Relaxed surfaces of Te3B2O12 (R-3m)

Miller indices refer to the conventional cell with roughly a = 7.0 Å, c = 15.8 Å. A slab's termination, or an adsorbate's site, needn't be the most stable one. Unless it was free, the lattice is the bulk crystal's, which may come from another functional.

A (0001) slab (4 B, 24 O and 6 Te atoms), relaxed in r2SCAN:
34
Lattice="7.0297 0 0 -3.5149 6.0879 0 0 0 23.656" pbc="T T F"
B 0 0 7.139
O 1.19 0.687 7.227
O 5.84 0.687 7.227
O 3.515 4.714 7.227
O 3.515 0.427 8.488
O 2.127 2.831 8.488
O 4.903 2.831 8.488
Te 1.758 1.015 9.028
Te 5.271 1.015 9.028
Te 3.515 4.058 9.028
O 0 1.603 9.565
O -2.126 5.286 9.565
O 2.126 5.286 9.565
O 2.325 1.342 10.827
O 4.705 1.342 10.827
O 3.515 3.403 10.827
B 3.515 2.029 10.921
B 0 4.059 12.735
O 0 2.684 12.829
O -1.19 4.746 12.829
O 1.19 4.746 12.829
O 1.388 0.802 14.09
O 5.641 0.802 14.09
O 3.515 4.485 14.09
Te 0 2.03 14.628
Te -1.757 5.073 14.628
Te 1.757 5.073 14.628
O -1.388 3.257 15.168
O 1.388 3.257 15.168
O 0 5.661 15.168
O 0 1.374 16.429
O -2.325 5.401 16.429
O 2.325 5.401 16.429
B 0 0 16.517
